Relaxed structures: Amm2 KNbO3(010) on Fm-3m Mg2Sn(111)

4 cells of KNbO3(010) on 5 of Mg2Sn(111), with [100] along [1-21]; the film is strained by +4.5% and +4.0% in the plane and −2.1% along its normal. The learned potential PET-MAD placed the film on the substrate, for up to three pairs of terminations. DFT then relaxed up to 6 Å on each side of the interface, with the rest of the substrate held and the rest of the film rigid, and the same atoms of each slab alone.

The interface (28 K, 60 Mg, 28 Nb, 84 O and 30 Sn atoms), relaxed in r2SCAN+rVV10:
230
Lattice="0 8.2516 0 -11.9102 -4.1258 0 0 0 56" pbc="T T F"
Mg -9.526 -0.001 6.768
Mg -4.762 -0.001 6.768
Mg -11.908 4.125 6.768
Mg -7.144 4.125 6.768
Mg -2.38 4.125 6.768
Sn -9.528 -2.752 7.418
Sn -7.146 1.374 7.418
Sn -2.382 1.374 7.418
Sn -4.764 5.5 7.418
Sn 0 5.5 7.418
Mg -11.907 -1.377 8.506
Mg -7.143 -1.377 8.506
Mg -9.525 2.749 8.506
Mg -4.761 2.749 8.506
Mg -2.379 6.875 8.506
Mg -9.525 -2.752 10.39
Mg -11.907 1.374 10.39
Mg -7.143 1.374 10.39
Mg -2.379 1.374 10.39
Mg -4.761 5.5 10.39
Sn -7.146 -1.375 11.396
Sn -9.528 2.75 11.396
Sn -4.764 2.751 11.396
Sn 0 2.751 11.396
Sn -2.382 6.876 11.396
Mg -9.528 0 12.368
Mg -4.764 0 12.368
Mg 0 0 12.368
Mg -7.146 4.126 12.368
Mg -2.382 4.126 12.368
Mg -7.146 -1.375 14.313
Mg -9.528 2.75 14.313
Mg -4.764 2.751 14.313
Mg 0 2.751 14.313
Mg -2.382 6.876 14.313
Sn -9.528 0 15.286
Sn -4.764 0 15.286
Sn 0 0 15.286
Sn -7.146 4.126 15.286
Sn -2.382 4.126 15.286
Mg -9.528 -2.751 16.258
Mg -7.146 1.375 16.258
Mg -2.382 1.375 16.258
Mg -4.764 5.501 16.258
Mg 0 5.501 16.258
Mg -9.528 0 18.203
Mg -4.764 0 18.203
Mg 0 0 18.203
Mg -7.146 4.126 18.203
Mg -2.382 4.126 18.203
Sn -9.528 -2.751 19.176
Sn -7.146 1.375 19.176
Sn -2.382 1.375 19.176
Sn -4.764 5.501 19.176
Sn 0 5.501 19.176
Mg -7.146 -1.375 20.148
Mg -9.528 2.75 20.148
Mg -4.764 2.751 20.148
Mg 0 2.751 20.148
Mg -2.382 6.876 20.148
Mg -9.528 -2.751 22.093
Mg -7.146 1.375 22.093
Mg -2.382 1.375 22.093
Mg -4.764 5.501 22.093
Mg 0 5.501 22.093
Sn -7.146 -1.375 23.065
Sn -9.528 2.75 23.065
Sn -4.764 2.751 23.065
Sn 0 2.75 23.065
Sn -2.382 6.876 23.065
Mg -9.518 0.007 24.085
Mg -4.774 0.011 24.093
Mg -0.025 0.012 24.12
Mg -7.146 4.109 24.094
Mg -2.358 4.148 24.149
Mg -11.903 -1.385 26.046
Mg -7.112 -1.441 25.985
Mg -9.579 2.75 25.993
Mg -4.667 2.771 26.026
Mg -2.353 6.848 26.038
Sn -9.481 -0.033 26.989
Sn -4.771 -0.034 26.998
Sn -0.053 -0.001 27.03
Sn -7.13 4.109 27.012
Sn -2.287 4.159 27.112
Mg -7.133 1.374 27.474
Mg -9.56 -2.785 27.853
Mg -2.472 1.394 27.988
Mg -4.739 5.483 27.971
Mg -11.715 1.427 28.073
O -9.623 -2.777 29.759
O -2.791 1.372 29.89
O -4.881 5.498 29.891
O -11.244 1.42 29.972
K -6.811 -0.598 30.989
K -0.944 3.539 30.994
K -6.858 3.671 30.99
K -0.933 7.768 30.972
O -3.842 -0.684 31.435
O -9.793 -0.596 31.445
Nb -10.094 1.564 31.409
O -3.818 3.474 31.429
Nb -9.809 -2.474 31.515
Nb -3.732 1.606 31.455
O -9.824 3.385 31.453
Nb -4.006 5.713 31.481
O -5.452 1.394 32.431
O -11.448 -2.701 32.481
O -8.202 -2.706 32.525
O -8.23 1.411 32.468
O -2.221 5.53 32.48
O -2.361 1.427 32.703
O -5.372 5.558 32.714
O -11.315 1.413 32.774
Nb -6.983 1.61 33.891
O -6.862 -0.682 34.015
O -6.85 3.47 33.96
O -0.892 3.464 34.038
Nb -1.046 5.736 34.041
O -0.923 7.59 34.028
K -9.861 -0.465 34.129
K -3.946 -0.482 34.1
Nb -0.942 1.611 34.117
K -9.89 3.569 34.092
K -3.943 3.582 34.11
Nb -6.934 5.729 34.114
O -8.304 1.456 35.286
O -2.435 5.567 35.333
O -11.301 -2.662 35.383
O -8.367 -2.685 35.357
O -5.279 1.468 35.382
O -2.308 1.453 35.413
O -5.415 5.583 35.449
O -11.333 1.473 35.455
Nb -9.978 -2.51 36.803
O -9.787 -0.659 36.804
O -3.832 -0.659 36.804
K -6.908 -0.535 36.803
Nb -9.978 1.616 36.803
Nb -4.023 1.616 36.803
O -9.787 3.467 36.804
O -3.832 3.467 36.804
K -6.908 3.591 36.803
K -0.953 3.591 36.803
Nb -4.023 5.742 36.803
K -0.953 7.716 36.803
O -11.231 -2.683 38.192
O -8.257 -2.677 38.2
O -11.231 1.442 38.192
O -8.257 1.448 38.2
O -5.276 1.442 38.192
O -2.302 1.448 38.2
O -5.276 5.568 38.192
O -2.302 5.574 38.2
O -6.809 -0.659 39.587
K -9.886 -0.535 39.586
K -3.931 -0.535 39.586
Nb -7.001 1.616 39.586
Nb -1.045 1.616 39.586
O -6.809 3.467 39.587
O -0.854 3.467 39.587
K -9.886 3.591 39.586
K -3.931 3.591 39.586
Nb -7.001 5.742 39.586
Nb -1.045 5.742 39.586
O -0.854 7.593 39.587
O -11.235 -2.677 40.983
O -8.254 -2.683 40.975
O -11.235 1.448 40.983
O -8.254 1.442 40.975
O -5.279 1.448 40.983
O -2.299 1.442 40.975
O -5.279 5.574 40.983
O -2.299 5.568 40.975
Nb -9.978 -2.51 42.369
O -9.787 -0.659 42.37
O -3.832 -0.659 42.37
K -6.908 -0.535 42.369
Nb -9.978 1.616 42.369
Nb -4.023 1.616 42.369
O -9.787 3.467 42.37
O -3.832 3.467 42.37
K -6.908 3.591 42.369
K -0.953 3.591 42.369
Nb -4.023 5.742 42.369
K -0.953 7.716 42.369
O -11.231 -2.683 43.758
O -8.257 -2.677 43.766
O -11.231 1.442 43.758
O -8.257 1.448 43.766
O -5.276 1.442 43.758
O -2.302 1.448 43.766
O -5.276 5.568 43.758
O -2.302 5.574 43.766
O -6.822 -0.667 45.144
K -9.849 -0.529 45.087
K -3.894 -0.529 45.087
O -6.822 3.459 45.144
O -0.867 3.459 45.144
K -9.849 3.597 45.087
K -3.894 3.597 45.087
O -0.867 7.585 45.144
Nb -6.977 1.613 45.161
Nb -1.022 1.613 45.161
Nb -6.977 5.738 45.161
Nb -1.022 5.739 45.161
O -11.212 -2.669 46.416
O -11.212 1.457 46.416
O -5.257 1.457 46.416
O -5.257 5.582 46.416
O -8.071 -2.707 46.678
O -8.071 1.419 46.678
O -2.116 1.419 46.678
O -2.116 5.545 46.678
Nb -9.963 -2.547 47.772
O -9.617 -0.659 47.815
O -3.661 -0.659 47.815
Nb -9.963 1.579 47.772
Nb -4.008 1.579 47.772
O -9.617 3.467 47.815
O -3.661 3.467 47.815
Nb -4.008 5.704 47.772
K -6.752 -0.542 48.215
K -6.752 3.584 48.215
K -0.797 3.584 48.215
K -0.797 7.71 48.215
O -10.991 -2.699 49.193
O -10.991 1.427 49.193
O -5.035 1.427 49.193
O -5.035 5.553 49.193

The strained slab of Amm2 KNbO3(010) alone (28 K, 28 Nb and 84 O atoms), relaxed in r2SCAN+rVV10:
140
Lattice="0 8.2516 0 -11.9102 -4.1258 0 0 0 33.6" pbc="T T F"
O -10.928 -2.706 7.19
O -10.928 1.421 7.19
O -4.972 1.42 7.189
O -4.974 5.546 7.191
K -6.717 -0.539 8.139
K -6.718 3.586 8.141
K -0.763 3.587 8.14
K -0.763 7.712 8.14
Nb -9.954 -2.546 8.646
O -9.637 -0.652 8.623
O -3.682 -0.653 8.623
Nb -9.954 1.579 8.646
Nb -3.998 1.579 8.646
O -9.637 3.473 8.623
O -3.682 3.474 8.623
Nb -3.999 5.705 8.646
O -8.038 -2.702 9.639
O -8.038 1.424 9.639
O -2.083 1.424 9.639
O -2.083 5.55 9.639
O -11.223 -2.668 9.987
O -11.223 1.458 9.987
O -5.268 1.458 9.987
O -5.268 5.583 9.987
O -6.852 -0.66 11.234
Nb -7.001 1.614 11.201
Nb -1.046 1.614 11.201
O -6.853 3.466 11.234
O -0.897 3.466 11.234
Nb -7.001 5.74 11.201
Nb -1.046 5.739 11.201
O -0.897 7.592 11.234
K -9.907 -0.528 11.314
K -3.951 -0.528 11.314
K -9.906 3.598 11.314
K -3.951 3.598 11.315
O -8.35 -2.68 12.531
O -8.35 1.446 12.531
O -2.395 1.446 12.531
O -2.395 5.572 12.531
O -11.306 -2.671 12.664
O -11.306 1.455 12.664
O -5.351 1.455 12.664
O -5.351 5.58 12.664
Nb -10.008 -2.517 14.014
O -9.817 -0.666 14.015
O -3.862 -0.665 14.015
K -6.939 -0.542 14.014
Nb -10.008 1.609 14.014
Nb -4.053 1.609 14.014
O -9.817 3.46 14.015
O -3.862 3.46 14.015
K -6.939 3.584 14.014
K -0.984 3.584 14.014
Nb -4.053 5.735 14.014
K -0.984 7.709 14.014
O -11.261 -2.69 15.403
O -8.287 -2.684 15.411
O -11.261 1.435 15.403
O -8.287 1.442 15.411
O -5.306 1.435 15.403
O -2.332 1.442 15.411
O -5.306 5.561 15.403
O -2.332 5.567 15.411
O -6.839 -0.666 16.798
K -9.916 -0.542 16.797
K -3.961 -0.542 16.797
Nb -7.031 1.609 16.797
Nb -1.076 1.609 16.797
O -6.839 3.46 16.798
O -0.884 3.46 16.798
K -9.916 3.584 16.797
K -3.961 3.584 16.797
Nb -7.031 5.735 16.797
Nb -1.076 5.735 16.797
O -0.884 7.586 16.798
O -11.265 -2.684 18.194
O -8.284 -2.69 18.186
O -11.265 1.442 18.194
O -8.284 1.435 18.186
O -5.31 1.442 18.194
O -2.329 1.435 18.186
O -5.31 5.567 18.194
O -2.329 5.561 18.186
Nb -10.008 -2.517 19.58
O -9.817 -0.666 19.581
O -3.862 -0.665 19.581
K -6.939 -0.542 19.58
Nb -10.008 1.609 19.58
Nb -4.053 1.609 19.58
O -9.817 3.46 19.581
O -3.862 3.46 19.581
K -6.939 3.584 19.58
K -0.984 3.584 19.58
Nb -4.053 5.735 19.58
K -0.984 7.709 19.58
O -11.261 -2.69 20.969
O -8.287 -2.684 20.977
O -11.261 1.435 20.969
O -8.287 1.442 20.977
O -5.306 1.435 20.969
O -2.332 1.442 20.977
O -5.306 5.561 20.969
O -2.332 5.567 20.977
K -9.879 -0.536 22.298
K -3.924 -0.536 22.298
K -9.879 3.59 22.298
K -3.924 3.59 22.298
O -6.852 -0.673 22.355
Nb -7.007 1.606 22.372
Nb -1.052 1.606 22.372
O -6.852 3.452 22.355
O -0.897 3.452 22.355
Nb -7.007 5.732 22.372
Nb -1.052 5.732 22.372
O -0.897 7.578 22.355
O -11.242 -2.676 23.627
O -11.242 1.45 23.627
O -5.287 1.45 23.627
O -5.287 5.575 23.627
O -8.101 -2.714 23.889
O -8.101 1.412 23.889
O -2.146 1.412 23.889
O -2.146 5.538 23.889
Nb -9.993 -2.554 24.983
O -9.647 -0.666 25.026
O -3.692 -0.666 25.026
Nb -9.993 1.572 24.983
Nb -4.038 1.572 24.983
O -9.647 3.46 25.026
O -3.692 3.46 25.026
Nb -4.038 5.697 24.983
K -6.783 -0.549 25.426
K -6.783 3.577 25.426
K -0.828 3.577 25.426
K -0.828 7.703 25.426
O -11.021 -2.706 26.404
O -11.021 1.42 26.404
O -5.066 1.42 26.404
O -5.066 5.546 26.404
